Relaxed structures from a DFT study of the aqueous cleavage of the Si-N bond of Si(OH)3-NHBH2 (a cluster model of SiBN) by HF with H3O⁺; 3 further explicit waters, its parts already together

They can include metastable forms and fragments. Learned potentials proposed many of the starting structures.

The reactants' complex (1 B, 1 F, 16 H, 1 N, 7 O and 1 Si atoms, charge +1, singlet), relaxed in B3LYP-D4 in a continuum of water:
27
pbc="F F F"
B 1.3 2.749 2.129
N 1.34 2.37 0.773
Si 0.967 0.847 0.066
O 1.018 -0.33 1.213
O 1.953 0.564 -1.212
O -0.524 0.732 -0.599
F -1.475 -3.072 -0.399
O -1.228 -1.776 1.564
O -2.629 0.46 1.076
O 1.421 -1.567 -2.943
O -0.992 -1.396 -2.131
H 1.565 3.886 2.437
H 1.003 1.934 2.968
H 1.589 3.108 0.11
H 1.744 -0.377 1.855
H 2.897 0.774 -1.143
H -1.316 0.748 0
H -1.192 -2.144 -1.437
H -0.331 -1.345 1.512
H -1.348 -2.412 0.643
H -1.867 -1.013 1.476
H -2.736 1.089 1.808
H -3.504 0.395 0.658
H 1.546 -1.323 -3.874
H 1.745 -0.798 -2.421
H -0.053 -1.553 -2.529
H -0.893 -0.549 -1.6

The products' complex (1 B, 1 F, 16 H, 1 N, 7 O and 1 Si atoms, charge +1, singlet), relaxed in B3LYP-D4 in a continuum of water:
27
pbc="F F F"
B 0.998 1.08 -3.059
N 0.95 2.312 -2.402
Si 1.605 0.243 1.05
O 0.659 1.386 0.387
O 1.748 -0.959 -0.048
O 1.061 -0.202 2.496
F 3.063 0.86 1.323
O -0.982 -1.97 2.677
O -0.572 -1.718 -1.392
O -2.2 -1.146 0.488
O -2.077 1.389 0.686
H -0.035 0.555 -3.403
H 2.066 0.549 -3.246
H 0.092 2.853 -2.31
H 0.788 1.647 -0.553
H 2.329 -1.717 0.122
H 0.316 -0.85 2.587
H 1.785 2.852 -2.184
H -1.778 -1.513 1.326
H -1.521 -1.885 3.482
H -0.69 -2.897 2.658
H 0.306 -1.48 -1.019
H -0.686 -1.136 -2.161
H -1.565 -1.378 -0.297
H -2.199 -0.116 0.586
H -2.363 1.725 1.55
H -1.1 1.518 0.659

An intermediate (1 B, 1 F, 16 H, 1 N, 7 O and 1 Si atoms, charge +1, singlet), relaxed in B3LYP-D4 in a continuum of water:
27
pbc="F F F"
B -1.877 1.149 -3.177
N -1.512 1.071 -1.824
Si 0.001 1.402 -1.012
O 1.202 0.212 -1.007
O -0.735 0.513 0.513
O 0.16 2.689 0.029
F 0.716 2.201 -2.312
O 0.712 0.634 2.749
O 1.913 -1.815 2.411
O 1.157 -2.127 0.016
O -1.476 -2.082 0.201
H -1.089 1.495 -4.022
H -3.009 0.855 -3.492
H -2.259 0.75 -1.21
H 1.859 0.306 -1.714
H -0.209 0.573 1.361
H 0.583 3.463 -0.369
H 1.312 1.398 2.727
H -1.052 -0.423 0.419
H 0.171 -2.296 0.083
H 0.185 0.749 3.558
H 2.877 -1.758 2.513
H 1.22 -1.195 -0.412
H 1.564 -0.917 2.633
H 1.508 -2.029 0.992
H -1.995 -2.292 -0.593
H -1.927 -2.527 0.938

An intermediate (1 B, 1 F, 16 H, 1 N, 7 O and 1 Si atoms, charge +1, singlet), relaxed in B3LYP-D4 in a continuum of water:
27
pbc="F F F"
B -1.429 -0.523 -1.607
N 0.052 -0.394 -1.571
Si 0.716 -1.815 -0.507
O -0.546 -2.694 0.103
O 2.339 -1.853 -0.233
O 0.594 -0.778 0.965
F 0.827 -2.747 -1.912
O -1.439 2.663 0.971
O -1.665 0.052 1.988
O 0.713 2.205 -0.602
O 2.228 1.143 1.347
H -2.06 0.044 -0.765
H -1.916 -1.204 -2.463
H 0.455 -0.513 -2.509
H -0.837 -3.436 -0.449
H 1.865 1.692 0.607
H 1.295 -0.048 1.149
H -1.602 1.768 1.345
H -1.719 -0.034 2.954
H 2.857 -2.335 -0.895
H -2.257 2.893 0.505
H -0.292 -0.505 1.358
H 0.347 0.538 -1.195
H 0.868 2.917 -1.24
H -0.098 2.462 -0.085
H 3.14 0.929 1.098
H -2.439 -0.425 1.643

An intermediate (1 B, 1 F, 16 H, 1 N, 7 O and 1 Si atoms, charge +1, singlet), relaxed in B3LYP-D4 in a continuum of water:
27
pbc="F F F"
B -0.34 -1.505 1.373
N -0.939 -0.814 0.244
Si 0.083 -1.198 -1.549
O -0.819 0.066 -2.137
O 1.47 -0.833 -0.677
O -0.575 -2.707 -1.424
F 0.908 -1.488 -2.982
O -3.348 1.067 -1.441
O -0.711 2.181 0.663
O 2.506 0.992 3.046
O 1.752 1.414 0.639
H 0.43 -0.913 2.077
H -0.622 -2.658 1.563
H -1.877 -1.147 0.008
H -0.655 0.283 -3.069
H 2.065 1.23 1.602
H -0.351 -3.308 -2.151
H -2.477 0.7 -1.704
H -0.958 2.799 -0.044
H 2.294 -0.964 -1.176
H -3.986 0.611 -2.009
H 0.804 1.789 0.677
H -0.957 0.21 0.341
H 2.183 0.13 3.355
H 3.472 0.948 3.139
H 1.685 0.531 0.152
H -1.035 2.583 1.485
